Relaxed point defects in AgAlP2S6 (Fdd2)

Each is one defect in a periodic cell, named by the atoms that it adds and removes. Nearby atoms may have rearranged, and its site needn't be the most stable one. Unless it was free, the lattice is the bulk crystal's, which may come from another functional.

Ag in place of one P atom (Ag7Al6P11S36, charge +2, atomic moments summing to 1.5 μB), relaxed in r2SCAN+rVV10:
60
Lattice="0 -10.7668 0 0 -5.3834 10.3682 -11.5963 -5.3834 0" pbc="T T T"
S -7.593 -13.501 0.039
S -3.778 -8.243 0.079
Ag -3.847 -5.427 0.087
S -3.947 -2.6 0.095
S -0.121 -8.19 0.225
S -11.558 -7.968 0.212
S -7.838 -8.005 0.298
S -9.632 -5.587 1.527
Al -5.79 -13.432 1.617
S -5.912 -10.945 1.836
Al -2.044 -8.332 1.757
Al -9.743 -7.88 1.834
S -1.827 -5.875 1.91
S -5.887 -5.107 1.886
S -2.374 -10.72 1.973
S -10.121 -10.249 2.151
Ag -9.479 -14.927 3.42
S -4.079 -13.604 3.373
S -7.496 -13.295 3.38
P -6.992 -11.315 3.502
P -1.108 -10.737 3.54
S -0.345 -8.803 3.469
P -2.973 -6.051 3.545
P -4.753 -4.734 3.515
S -11.591 -17.873 3.604
S -3.665 -7.956 3.553
P -8.846 -10.086 3.678
S -8.276 -8.134 3.732
S -5.687 -16.059 5.249
Ag -1.877 -13.487 5.245
S -5.956 -10.825 5.186
Ag -5.797 -8.032 5.216
S -2.001 -5.39 5.242
S -1.948 -10.898 5.437
S -9.587 -10.863 5.451
S -9.638 -15.914 5.687
Ag -9.57 -13.436 5.732
Al -3.855 -5.408 6.784
Al -7.636 -10.785 6.898
Al -0.003 -10.783 6.905
S -3.813 -13.769 7.092
S -7.742 -8.359 7.064
S -3.734 -7.791 7.077
S -11.373 -18.558 7.232
S -7.505 -13.24 7.317
S -0.102 -8.325 7.276
S -5.514 -16.283 8.567
S -2.031 -16.049 8.625
S -5.881 -10.576 8.561
S -1.656 -10.985 8.736
S -9.318 -10.904 8.661
P -6.623 -8.695 8.71
P -4.841 -7.418 8.726
P -2.749 -14.168 8.779
P -0.968 -12.881 8.832
P -10.545 -14.04 8.917
P -8.696 -12.799 8.908
S -9.93 -15.953 8.963
Ag -7.669 -16.054 10.223
Ag -0.048 -5.392 10.334

Ag in place of one P atom (Ag7Al6P11S36, charge +4), loosely relaxed in r2SCAN+rVV10:
60
Lattice="0 -10.7668 0 0 -5.3834 10.3682 -11.5963 -5.3834 0" pbc="T T T"
S -7.612 -13.431 0.026
S -11.55 -7.938 0.045
S -3.79 -8.205 0.051
Ag -3.898 -5.393 0.058
S -3.944 -2.584 0.141
S -7.752 -8.106 0.218
S -0.128 -8.269 0.303
S -9.687 -5.724 1.437
Al -5.83 -13.41 1.633
Al -9.658 -8.013 1.651
S -5.979 -10.957 1.829
Al -2.092 -8.309 1.779
S -1.865 -5.828 1.851
S -5.951 -5.066 1.882
S -2.545 -10.667 2.072
S -10.146 -10.281 2.123
S -4.218 -13.551 3.452
S -7.697 -13.209 3.453
P -7.058 -11.288 3.511
P -2.975 -5.961 3.51
P -4.816 -4.707 3.508
Ag -9.83 -15.619 3.59
S -0.167 -12.507 3.601
P -1.246 -10.724 3.592
S -0.372 -8.846 3.557
S -3.585 -7.892 3.645
P -8.897 -10.054 3.675
S -8.413 -8.083 3.71
Ag -5.918 -8.002 5.02
S -5.962 -10.688 5.14
S -5.719 -16.119 5.237
S -1.995 -5.256 5.216
Ag -1.89 -13.441 5.299
Ag -9.457 -13.381 5.549
S -9.595 -10.81 5.479
S -1.91 -11.007 5.562
S -9.387 -15.837 5.873
Al -3.889 -5.427 6.736
Al -7.596 -10.709 6.887
Al -11.4 -16.252 7.018
S -11.531 -13.765 7.085
S -3.732 -13.782 7.069
S -7.717 -8.282 7.061
S -3.682 -7.762 7.099
S -11.258 -18.629 7.317
S -7.372 -13.157 7.258
S -5.434 -16.224 8.588
S -5.859 -10.5 8.564
S -1.991 -16.076 8.713
S -9.259 -10.914 8.665
P -6.591 -8.618 8.703
P -2.702 -14.188 8.812
P -10.458 -14.012 8.81
P -8.583 -12.8 8.833
S -1.567 -11.021 8.776
P -4.784 -7.375 8.754
P -0.912 -12.921 8.866
S -9.974 -15.946 9.094
Ag -7.629 -16.148 10.143
Ag -0.05 -5.399 10.335

Ag in place of one P atom (Ag7Al6P11S36, charge -2), loosely relaxed in r2SCAN+rVV10:
60
Lattice="0 -10.7668 0 0 -5.3834 10.3682 -11.5963 -5.3834 0" pbc="T T T"
S -7.639 -13.504 0.065
S -7.804 -8.099 0.136
Ag -3.801 -5.484 0.106
S -4.028 -2.554 0.086
S -3.81 -8.251 0.209
S -0.207 -8.026 0.193
S -11.562 -7.861 0.151
Ag -11.505 -15.952 0.322
S -9.232 -5.464 1.404
Al -5.856 -13.4 1.664
S -5.874 -10.949 1.84
Al -1.955 -8.309 1.836
Al -9.701 -7.62 1.75
S -5.833 -5.095 1.896
S -2.276 -10.665 1.979
S -1.77 -5.839 2.02
S -10.057 -10.033 2.125
S -7.656 -13.2 3.32
S -0.103 -8.826 3.348
S -4.092 -13.557 3.383
S -11.542 -7.182 3.411
P -6.989 -11.288 3.485
P -0.924 -10.725 3.512
P -4.723 -4.699 3.533
P -8.769 -9.958 3.643
S -8.077 -8.055 3.632
S -3.635 -7.937 3.596
P -2.956 -6.033 3.617
Ag -9.22 -15.831 3.715
Ag -1.631 -13.602 5.197
S -5.979 -10.828 5.209
Ag -5.919 -8.001 5.232
S -5.681 -15.987 5.255
S -9.575 -10.76 5.342
S -2.036 -5.406 5.335
S -1.767 -10.848 5.384
Ag -9.541 -13.613 5.483
S -9.379 -16.168 6.011
Al -11.415 -16.168 6.878
Al -3.883 -16.096 6.871
Al -7.726 -10.836 6.877
S -7.839 -8.397 7.113
S -3.838 -7.774 7.071
S -3.966 -13.71 7.176
S -7.534 -13.232 7.195
S -0.123 -8.392 7.224
S -11.515 -18.581 7.273
S -5.653 -16.301 8.543
S -9.418 -11.015 8.533
S -2.194 -16.014 8.631
S -1.893 -10.959 8.645
S -5.957 -10.599 8.604
P -6.706 -8.732 8.736
P -4.949 -7.424 8.719
P -2.885 -14.132 8.826
P -8.731 -12.901 8.801
P -1.138 -12.813 8.834
P -10.64 -14.066 8.91
S -10.205 -16.015 9.15
Ag -7.786 -16.078 10.057

Ag in place of one P atom (Ag7Al6P11S36, charge -4), loosely relaxed in r2SCAN+rVV10:
60
Lattice="0 -10.7668 0 0 -5.3834 10.3682 -11.5963 -5.3834 0" pbc="T T T"
S -3.812 -8.243 0.039
S -0.184 -7.963 0.041
S -7.628 -13.478 0.102
Ag -3.922 -5.486 0.064
S -3.996 -2.571 0.063
S -7.967 -8.095 0.269
S -0.013 -2.485 0.279
Ag -11.288 -15.86 0.495
Al -5.794 -13.444 1.688
Al -1.929 -8.196 1.681
S -9.631 -10.876 1.948
S -2.019 -10.492 1.94
Al -9.871 -7.642 1.91
S -1.904 -5.703 1.862
S -9.294 -5.51 1.94
S -5.848 -5.107 1.899
S -5.687 -11.081 2.019
S -0.269 -8.191 3.33
S -4.011 -13.644 3.395
S -3.729 -7.938 3.376
S -7.42 -13.414 3.476
P -8.649 -10.286 3.547
P -0.624 -10.263 3.546
S -11.308 -8.426 3.493
S -7.899 -8.408 3.501
P -2.964 -6.073 3.524
P -4.715 -4.768 3.538
P -6.821 -11.495 3.643
Ag -10.142 -17.197 4.333
Ag -1.77 -12.968 4.686
Ag -9.837 -13.412 4.969
S -5.674 -16.1 5.239
Ag -5.727 -8.288 5.167
S -2.032 -5.521 5.23
S -9.516 -10.867 5.342
S -1.83 -10.45 5.311
S -5.884 -10.989 5.392
S -9.556 -15.659 5.967
Al 0 -10.543 6.842
Al -3.822 -5.366 6.785
Al -7.77 -10.906 6.945
S -3.918 -13.758 7.008
S -11.57 -18.399 7.058
S -7.835 -8.407 7.113
S -3.855 -7.803 7.077
S -7.582 -13.23 7.351
S -0.329 -8.214 7.395
S -2.144 -15.997 8.532
S -5.637 -16.278 8.571
S -1.962 -10.934 8.578
P -2.844 -14.111 8.68
P -1.125 -12.762 8.683
S -9.442 -10.959 8.658
S -6 -10.585 8.673
P -4.953 -7.399 8.725
P -6.721 -8.703 8.755
P -8.826 -12.884 8.903
P -10.757 -14.003 8.981
S -10.306 -15.947 9.132
Ag -7.86 -16.095 10.217

Ag in place of one P atom (Ag7Al6P11S36, charge +3, atomic moments summing to 0.7 μB), relaxed in r2SCAN+rVV10:
60
Lattice="0 -10.7668 0 0 -5.3834 10.3682 -11.5963 -5.3834 0" pbc="T T T"
S -7.604 -13.459 0.02
S -3.765 -8.204 0.099
S -11.585 -7.88 0.143
Ag -3.852 -5.429 0.059
S -3.952 -2.654 0.131
S -0.11 -8.215 0.268
S -7.863 -7.983 0.266
S -9.545 -5.562 1.427
Al -5.823 -13.439 1.636
S -5.934 -10.944 1.8
Al -2.047 -8.342 1.79
Al -9.804 -7.836 1.818
S -1.804 -5.885 1.94
S -5.895 -5.117 1.891
S -2.415 -10.723 2.004
S -10.114 -10.224 2.085
Ag -9.605 -15.083 3.417
S -4.126 -13.606 3.419
S -7.565 -13.262 3.381
P -7.018 -11.296 3.472
P -1.13 -10.816 3.547
S -0.353 -8.868 3.532
P -4.765 -4.748 3.523
S -0.063 -12.588 3.562
P -8.862 -10.047 3.631
S -3.599 -7.967 3.63
P -2.953 -6.045 3.57
S -8.314 -8.09 3.703
S -5.964 -10.776 5.145
Ag -5.799 -8.045 5.153
S -5.702 -16.109 5.253
Ag -1.885 -13.529 5.273
S -2 -5.37 5.283
S -9.591 -10.828 5.411
S -1.915 -10.985 5.474
S -9.548 -15.866 5.729
Ag -9.556 -13.403 5.656
Al -3.889 -5.436 6.788
Al -11.528 -16.189 6.925
Al -7.635 -10.744 6.861
S -7.713 -8.315 7.037
S -3.773 -13.8 7.117
S -3.696 -7.797 7.112
S -0.093 -8.341 7.205
S -11.315 -18.578 7.267
S -7.504 -13.211 7.274
S -5.458 -16.282 8.616
S -9.339 -10.879 8.59
S -5.916 -10.57 8.563
P -6.62 -8.675 8.697
S -2.004 -16.07 8.751
P -2.721 -14.184 8.824
P -0.937 -12.897 8.845
S -1.618 -11.003 8.769
P -4.813 -7.433 8.756
P -10.551 -13.987 8.868
P -8.695 -12.765 8.859
S -9.978 -15.911 9.019
Ag -7.709 -16.064 10.239
Ag -11.576 -21.488 10.34

Ag in place of one P atom (Ag7Al6P11S36, charge +1, atomic moments summing to 2.2 μB), relaxed in r2SCAN+rVV10:
60
Lattice="0 -10.7668 0 0 -5.3834 10.3682 -11.5963 -5.3834 0" pbc="T T T"
Ag -0.087 -10.787 0.017
S -7.595 -13.505 0.058
S -3.777 -8.241 0.104
Ag -3.829 -5.43 0.079
S -3.953 -2.586 0.089
S -0.13 -8.174 0.225
S -11.557 -8.006 0.21
S -7.82 -8.028 0.258
S -9.614 -5.615 1.522
Al -5.786 -13.421 1.631
Al -2.029 -8.32 1.775
Al -9.702 -7.883 1.796
S -5.891 -10.95 1.862
S -1.814 -5.87 1.934
S -5.87 -5.098 1.886
S -2.35 -10.698 1.985
S -10.079 -10.238 2.144
Ag -9.481 -14.901 3.387
S -4.061 -13.595 3.364
S -7.502 -13.284 3.381
P -6.975 -11.314 3.524
S -0.334 -8.77 3.489
S -3.691 -7.95 3.538
P -4.741 -4.724 3.518
S -11.563 -17.855 3.566
P -1.078 -10.718 3.556
P -2.974 -6.057 3.558
P -8.814 -10.063 3.681
S -8.217 -8.122 3.696
Ag -1.852 -13.5 5.239
S -5.953 -10.843 5.222
Ag -5.815 -8.037 5.247
S -5.678 -16.024 5.251
S -2.006 -5.407 5.255
S -1.927 -10.895 5.437
S -9.585 -10.812 5.437
S -9.625 -15.966 5.664
Ag -9.597 -13.424 5.711
Al -3.854 -5.39 6.797
Al -11.567 -16.176 6.902
Al -7.659 -10.792 6.905
S -3.836 -13.758 7.112
S -7.765 -8.362 7.087
S -3.76 -7.788 7.072
S -11.391 -18.582 7.238
S -7.521 -13.239 7.296
S -0.114 -8.339 7.261
S -5.538 -16.286 8.563
S -2.064 -16.048 8.626
S -9.345 -10.925 8.644
S -5.902 -10.582 8.583
S -1.684 -10.994 8.719
P -6.639 -8.702 8.724
P -4.861 -7.418 8.725
P -2.769 -14.162 8.789
P -0.985 -12.883 8.834
S -9.961 -15.97 8.936
P -10.567 -14.055 8.905
P -8.709 -12.82 8.889
Ag -7.66 -16.076 10.191

Ag in place of one P atom (Ag7Al6P11S36, charge -1, atomic moments summing to 0.7 μB), loosely relaxed in r2SCAN+rVV10:
60
Lattice="0 -10.7668 0 0 -5.3834 10.3682 -11.5963 -5.3834 0" pbc="T T T"
S -7.631 -13.495 0.103
S -7.811 -8.084 0.126
Ag -3.828 -5.453 0.119
S -4.006 -2.597 0.12
Ag -11.438 -15.968 0.154
S -3.782 -8.245 0.18
S -0.158 -8.026 0.169
S -11.537 -7.927 0.184
S -9.27 -5.486 1.482
Al -5.824 -13.41 1.693
Al -1.946 -8.313 1.795
Al -9.692 -7.66 1.784
S -5.827 -10.948 1.883
S -2.22 -10.684 1.919
S -5.856 -5.098 1.932
S -1.778 -5.846 1.997
S -10.008 -10.08 2.096
S -0.12 -8.805 3.343
S -4.075 -13.592 3.437
S -7.599 -13.205 3.35
S -11.497 -17.907 3.484
P -6.956 -11.279 3.519
P -0.937 -10.71 3.498
P -8.751 -9.966 3.641
S -3.636 -7.968 3.562
P -2.952 -6.068 3.605
P -4.722 -4.732 3.562
Ag -9.145 -15.459 3.677
S -8.091 -8.052 3.65
Ag -1.635 -13.68 5.078
S -5.971 -10.816 5.248
Ag -5.868 -8.028 5.233
S -5.673 -16.043 5.285
S -1.879 -10.803 5.325
S -9.581 -10.731 5.348
S -2.019 -5.469 5.328
Ag -9.777 -13.482 5.58
S -9.599 -16.144 5.863
Al -7.732 -10.805 6.886
Al -0.057 -10.775 6.87
Al -3.857 -5.376 6.89
S -7.836 -8.373 7.141
S -3.82 -7.813 7.112
S -11.523 -18.577 7.205
S -3.942 -13.752 7.161
S -7.61 -13.237 7.157
S -0.19 -8.35 7.264
S -5.612 -16.316 8.588
S -2.149 -16.033 8.644
S -9.419 -10.982 8.562
S -1.841 -10.973 8.627
S -5.99 -10.612 8.641
P -2.857 -14.151 8.809
P -8.744 -12.88 8.8
P -1.098 -12.846 8.806
P -6.705 -8.727 8.765
P -4.929 -7.442 8.754
P -10.627 -14.061 8.898
S -10.091 -16 8.953
Ag -7.779 -16.12 10.208

Ag in place of one P atom (Ag7Al6P11S36, charge -3, atomic moments summing to 0.7 μB), loosely relaxed in r2SCAN+rVV10:
60
Lattice="0 -10.7668 0 0 -5.3834 10.3682 -11.5963 -5.3834 0" pbc="T T T"
S -3.771 -8.25 0.047
S -7.625 -13.492 0.109
S -0.153 -8.001 0.053
Ag -3.932 -5.499 0.064
S -3.985 -2.575 0.085
S -7.872 -8.124 0.203
S -11.586 -7.991 0.254
Ag -11.359 -15.983 0.549
Al -5.793 -13.439 1.692
Al -1.926 -8.189 1.681
S -9.645 -10.668 1.921
Al -9.817 -7.847 1.851
S -9.319 -5.669 1.888
S -1.892 -5.72 1.875
S -5.856 -5.101 1.907
S -5.706 -11.055 1.998
S -2.027 -10.522 1.994
S -4.024 -13.634 3.41
S -11.469 -8.363 3.396
S -0.256 -8.249 3.352
S -3.733 -7.94 3.377
S -7.469 -13.372 3.456
P -2.975 -6.073 3.53
P -4.723 -4.76 3.545
P -6.839 -11.465 3.622
P -8.644 -10.212 3.573
P -0.756 -10.25 3.642
S -7.94 -8.326 3.553
Ag -10.414 -17.149 4.168
Ag -1.854 -13.056 4.955
Ag -9.838 -13.321 5.072
Ag -5.713 -8.264 5.201
S -2.024 -5.525 5.233
S -5.671 -16.096 5.25
S -9.546 -10.793 5.341
S -5.902 -10.956 5.367
S -1.906 -10.436 5.388
S -9.625 -15.703 5.781
Al -3.811 -5.378 6.793
Al -7.766 -10.875 6.938
Al 0 -10.528 6.882
S -3.899 -13.755 7.016
S -11.552 -18.404 7.064
S -7.816 -8.394 7.122
S -3.823 -7.803 7.1
S -7.6 -13.221 7.273
S -0.252 -8.185 7.352
S -2.096 -15.989 8.533
S -5.598 -16.277 8.575
S -1.887 -10.917 8.625
P -2.812 -14.113 8.679
P -1.087 -12.765 8.705
S -9.405 -10.95 8.68
S -5.982 -10.586 8.659
P -4.93 -7.402 8.742
P -6.701 -8.704 8.762
P -10.684 -13.995 8.936
P -8.773 -12.873 8.877
S -10.173 -15.94 8.97
Ag -7.793 -16.138 10.243

Ag in place of one S atom (Ag7Al6P12S35, charge +1), relaxed in r2SCAN+rVV10:
60
Lattice="0 -10.7668 0 0 -5.3834 10.3682 -11.5963 -5.3834 0" pbc="T T T"
S -11.585 -13.477 0.039
Ag -0.023 -0.049 0.07
S -7.658 -13.467 0.238
S -11.415 -8.185 0.207
S -7.712 -7.988 0.177
Ag -3.949 -5.325 0.191
S -3.984 -2.555 0.249
Al -1.893 -8.075 1.519
Al -9.504 -8.122 1.674
Al -5.847 -13.429 1.797
S -1.891 -5.666 1.84
S -2.038 -10.504 1.903
S -5.979 -5.086 2.008
S -5.813 -11.024 2.081
S -9.776 -10.45 2.08
S -9.735 -5.808 2.155
S -3.718 -7.96 3.229
S -0.101 -8.283 3.32
S -4.155 -13.651 3.514
P -2.998 -6.099 3.495
S -7.619 -13.266 3.642
P -0.968 -10.082 3.552
S -8.009 -8.17 3.577
P -4.788 -4.807 3.614
S -0.152 -2.656 3.642
P -10.955 -16.966 3.725
P -6.914 -11.382 3.734
P -8.677 -10.055 3.718
Ag -9.897 -13.142 5.212
Ag -2.129 -13.072 5.209
Ag -5.621 -8.148 5.241
S -2.01 -5.669 5.209
S -2.015 -10.388 5.28
S -5.663 -5.434 5.344
S -5.926 -10.773 5.415
S -9.619 -10.522 5.506
S -10.072 -16.547 5.557
Ag -11.048 -19.159 6.45
Al -0.241 -10.367 6.809
Al -3.766 -5.493 6.832
S -3.749 -13.83 6.997
Al -7.692 -10.702 7.036
S -7.638 -13.114 7.165
S -0.004 -8.145 7.244
S -3.785 -7.877 7.239
S -7.8 -8.293 7.255
S -2.009 -16.114 8.534
P -0.702 -13.051 8.509
S -1.559 -11.151 8.473
P -2.585 -14.174 8.629
S -5.494 -16.252 8.665
S -9.785 -15.966 8.65
P -8.694 -12.792 8.843
S -9.393 -10.899 8.797
S -5.974 -10.536 8.757
P -10.457 -14.101 8.859
P -6.684 -8.642 8.903
P -4.88 -7.388 8.873
Ag -7.683 -16.142 10.312
S -3.603 -13.551 10.28

Ag in place of one S atom (Ag7Al6P12S35, charge -1), loosely relaxed in r2SCAN+rVV10:
60
Lattice="0 -10.7668 0 0 -5.3834 10.3682 -11.5963 -5.3834 0" pbc="T T T"
Ag -7.855 -10.771 0.085
S -3.687 -8.083 0.063
S -7.862 -7.972 0.13
S -4.041 -2.696 0.113
S -7.687 -13.57 0.15
Ag -0.231 -10.689 0.228
S -0.126 -8.017 0.615
Al -9.769 -8.083 1.616
Al -5.833 -13.477 1.734
Al -2.09 -8.04 1.83
S -9.752 -5.66 1.775
S -5.842 -11.019 1.904
S -9.832 -10.485 1.968
S -2.25 -10.458 2.037
S -1.963 -5.589 2.004
S -5.956 -5.091 2.063
S -11.552 -7.875 3.268
S -7.625 -13.257 3.44
S -8.055 -8.189 3.445
P -10.845 -16.744 3.454
S -4.145 -13.524 3.465
S -3.839 -7.805 3.483
P -6.927 -11.367 3.575
P -8.713 -10.091 3.59
P -3.062 -5.929 3.647
P -1.087 -10.135 3.655
S -0.442 -8.233 3.707
P -4.826 -4.637 3.669
S -9.786 -16.187 5.083
Ag -9.627 -13.476 5.231
Ag -5.957 -7.862 5.181
S -5.978 -10.775 5.278
S -1.994 -10.802 5.316
S -9.618 -10.687 5.321
S -2.039 -5.428 5.336
S -5.694 -15.916 5.452
Ag -1.103 -13.45 5.713
Al -0.042 -11.033 6.695
Al -7.774 -10.807 6.876
Al -3.788 -16.085 6.954
S 0.001 -8.559 7.042
S -3.57 -13.7 7.143
S -7.592 -13.205 7.125
S -7.93 -8.325 7.122
S -3.859 -7.769 7.122
Ag -10.458 -18.821 7.188
S -9.632 -16.111 8.531
S -9.516 -11.014 8.564
S -6.048 -10.564 8.587
S -5.528 -16.241 8.727
S -2.05 -16.079 8.737
P -10.486 -14.286 8.685
P -8.775 -12.894 8.737
S -1.407 -11.128 8.678
P -2.526 -14.097 8.849
P -6.758 -8.684 8.792
P -4.952 -7.402 8.773
P -0.599 -13.012 9.017
Ag -3.572 -10.723 10.152
S -11.484 -13.716 10.366

Al in place of one Ag atom (Ag5Al7P12S36, charge +2), loosely relaxed in r2SCAN+rVV10:
60
Lattice="0 -10.7668 0 0 -5.3834 10.3682 -11.5963 -5.3834 0" pbc="T T T"
S -7.648 -13.442 0.138
Ag -7.7 -10.697 0.131
S -3.663 -8.253 0.104
S -7.947 -7.903 0.116
Ag -3.898 -5.441 0.119
S -3.958 -2.698 0.14
S -11.59 -13.579 0.182
Al -0.007 -10.765 0.156
S -0.012 -2.578 0.182
Al -5.803 -13.458 1.7
Al -1.917 -8.108 1.708
Al -9.693 -8.049 1.716
S -5.67 -11.03 1.912
S -1.84 -10.605 1.88
S -9.73 -10.441 1.944
S -1.881 -5.716 1.934
S -9.767 -5.547 1.885
S -5.94 -5.119 1.903
S -7.906 -8.145 3.392
S -3.708 -8.01 3.379
S -4.074 -13.687 3.45
S -7.533 -13.236 3.454
P -6.812 -11.357 3.542
S -0.258 -8.242 3.499
S -11.352 -7.909 3.505
P -4.798 -4.798 3.534
P -8.589 -10.039 3.57
P -3.023 -6.116 3.561
P -10.716 -16.771 3.658
P -0.894 -10.146 3.656
S -5.81 -16.113 5.233
Ag -1.868 -13.55 5.229
Ag -9.728 -13.371 5.232
S -5.8 -10.81 5.242
Ag -5.794 -8.081 5.218
S -9.737 -16.162 5.325
S -1.867 -10.753 5.325
S -9.505 -10.581 5.308
S -2.104 -5.579 5.299
Al -7.56 -10.619 6.736
Al -4.049 -5.537 6.725
Al -0.004 -10.766 6.936
S -11.378 -18.582 7.146
S -7.812 -8.29 7.14
S -0.223 -8.335 7.145
S -3.793 -7.862 7.141
S -3.711 -13.987 7.162
S -7.886 -12.937 7.17
S -5.468 -16.314 8.662
S -9.928 -15.848 8.71
S -1.678 -11.075 8.705
S -6.139 -10.6 8.671
P -10.685 -13.983 8.778
P -0.919 -12.939 8.777
P -6.726 -8.668 8.804
P -4.88 -7.478 8.804
S -1.79 -16.156 8.92
P -2.639 -14.295 8.852
P -8.962 -12.63 8.856
S -9.81 -10.77 8.925

Al in place of one Ag atom (Ag5Al7P12S36, charge -2), relaxed in r2SCAN+rVV10:
60
Lattice="0 -10.7668 0 0 -5.3834 10.3682 -11.5963 -5.3834 0" pbc="T T T"
S -7.626 -13.436 0.1
Ag -7.671 -10.675 0.062
S -3.602 -8.382 0.128
Ag -4.025 -5.737 0.108
S -3.987 -2.589 0.06
S -11.34 -13.502 0.161
S -7.762 -8.011 0.162
S -11.43 -7.982 0.255
Al -10.981 -5.341 0.389
S -1.45 -10.705 1.168
Al -1.679 -8.439 1.63
S -9.182 -5.559 1.622
Al -5.764 -13.431 1.669
S -1.898 -5.87 1.842
Al -9.634 -7.797 1.892
S -5.886 -5.067 1.897
S -5.695 -10.997 1.955
S -9.735 -10.336 1.984
S -3.993 -13.623 3.344
S -3.957 -7.971 3.3
S -7.537 -13.27 3.393
S -11.409 -7.779 3.532
P -3.032 -6.187 3.474
P -4.698 -4.742 3.509
P -11.267 -16.444 3.642
P -6.846 -11.386 3.572
P -8.626 -10.071 3.623
S -7.936 -8.176 3.631
S -0.772 -8.369 3.757
P -1.691 -10.326 4.058
Ag -10.009 -13.437 4.91
Ag -5.705 -8.095 5.21
S -2.093 -5.558 5.177
S -5.666 -15.949 5.256
Ag -1.765 -13.371 5.334
S -5.873 -10.908 5.301
S -9.539 -10.772 5.323
S -10.082 -16.028 5.365
S -2.093 -10.674 6.053
Al -7.673 -10.75 6.832
Al -3.822 -5.352 6.773
Al -0.027 -10.696 7.054
S -7.818 -8.36 7.1
S -3.84 -7.795 7.077
S -11.363 -18.578 7.19
S -3.786 -13.698 7.152
S -7.72 -13.088 7.192
S -0.152 -8.257 7.336
S -2.05 -5.342 8.382
S -5.58 -16.255 8.562
P -2.654 -14.228 8.75
S -9.641 -10.914 8.693
S -6.062 -10.573 8.655
P -4.916 -7.386 8.725
S -9.862 -15.907 8.773
P -6.708 -8.655 8.761
P -10.555 -14.017 8.89
P -0.832 -12.952 8.866
P -8.763 -12.785 8.887
S -1.546 -11.086 9.049

Al in place of one Ag atom (Ag5Al7P12S36, charge +1, atomic moments summing to 0.4 μB), loosely relaxed in r2SCAN+rVV10:
60
Lattice="0 -10.7668 0 0 -5.3834 10.3682 -11.5963 -5.3834 0" pbc="T T T"
S -7.641 -13.45 0.133
Al 0.001 -10.767 0.094
Ag -7.703 -10.684 0.117
S -3.669 -8.288 0.117
S -7.938 -7.868 0.122
Ag -3.901 -5.458 0.106
S -3.964 -2.694 0.134
S -0.01 -8.163 0.168
S -0.001 -2.607 0.17
Al -5.804 -13.459 1.702
Al -1.895 -8.143 1.714
Al -9.714 -8.014 1.717
S -5.679 -11.027 1.927
S -1.799 -10.608 1.883
S -9.734 -10.42 1.922
S -1.879 -5.737 1.918
S -9.812 -5.548 1.873
S -5.929 -5.123 1.92
S -4.064 -13.679 3.44
S -7.542 -13.243 3.442
S -7.925 -8.139 3.408
S -3.688 -8.017 3.402
S -0.244 -8.237 3.518
S -11.36 -7.916 3.525
P -4.779 -4.794 3.547
P -6.832 -11.359 3.553
P -8.607 -10.038 3.566
P -3.005 -6.118 3.562
P -10.696 -16.775 3.693
P -0.891 -10.148 3.687
Ag -1.861 -13.514 5.246
Ag -9.736 -13.402 5.249
Ag -5.8 -8.08 5.203
S -5.763 -16.102 5.26
S -5.849 -10.821 5.268
S -9.531 -10.595 5.3
S -2.08 -5.56 5.296
S -9.749 -16.175 5.405
S -1.856 -10.735 5.389
Al -7.641 -10.653 6.773
Al -3.974 -5.502 6.765
Al -0.006 -10.766 6.945
S -7.806 -8.288 7.131
S -3.798 -7.863 7.131
S -11.414 -18.588 7.158
S -3.76 -13.914 7.153
S -7.837 -13.013 7.157
S -0.19 -8.328 7.159
S -5.476 -16.315 8.655
S -9.925 -15.875 8.734
S -1.689 -11.047 8.725
S -6.132 -10.603 8.662
S -1.845 -16.13 8.782
P -2.669 -14.265 8.823
P -10.661 -14.005 8.797
P -0.944 -12.915 8.794
P -8.932 -12.66 8.824
S -9.747 -10.79 8.773
P -6.724 -8.673 8.793
P -4.881 -7.477 8.792

Al in place of one Ag atom (Ag5Al7P12S36, charge -1, atomic moments summing to 0.6 μB), loosely relaxed in r2SCAN+rVV10:
60
Lattice="0 -10.7668 0 0 -5.3834 10.3682 -11.5963 -5.3834 0" pbc="T T T"
S -11.42 -13.572 0.149
S -7.626 -13.458 0.1
Ag -7.622 -10.575 0.072
S -3.638 -8.324 0.056
Ag -3.989 -5.653 0.106
S -3.975 -2.623 0.058
S -11.485 -8.015 0.255
S -7.834 -7.866 0.28
Al -11.189 -5.416 0.352
S -1.604 -10.738 1.227
Al -5.756 -13.458 1.65
Al -1.767 -8.434 1.616
S -1.895 -5.873 1.83
S -5.682 -11.013 1.914
Al -9.702 -7.915 1.906
S -9.548 -5.565 1.9
S -5.919 -5.095 1.896
S -9.733 -10.385 2.004
S -3.996 -13.673 3.334
S -3.879 -8.028 3.277
S -7.506 -13.275 3.406
P -6.811 -11.39 3.543
P -3.025 -6.201 3.462
P -4.722 -4.785 3.505
P -8.607 -10.092 3.638
S -7.975 -8.178 3.64
S -11.472 -7.867 3.572
P -11.236 -16.59 3.696
S -0.654 -8.396 3.671
P -1.626 -10.295 4.011
Ag -9.913 -13.457 4.782
S -5.783 -10.907 5.246
Ag -5.678 -8.066 5.179
S -2.084 -5.59 5.161
S -10 -16.073 5.312
S -5.676 -16.002 5.255
Ag -1.88 -13.233 5.339
S -9.472 -10.808 5.351
S -2.011 -10.605 6.024
Al -7.522 -10.738 6.772
Al -3.81 -5.374 6.761
Al -11.557 -16.075 7.057
S -3.81 -13.708 7.09
S -7.796 -8.387 7.091
S -3.819 -7.798 7.087
S -11.344 -18.533 7.177
S -7.733 -13.022 7.295
S -0.077 -8.247 7.295
S -2.022 -5.293 8.368
S -5.559 -16.257 8.577
P -2.669 -14.183 8.7
S -6.035 -10.573 8.656
P -4.905 -7.393 8.73
S -9.783 -15.857 8.763
P -0.838 -12.928 8.841
P -6.697 -8.658 8.765
P -10.537 -13.99 8.889
S -9.716 -10.829 8.851
P -8.809 -12.675 8.966
S -1.481 -11.041 9.041
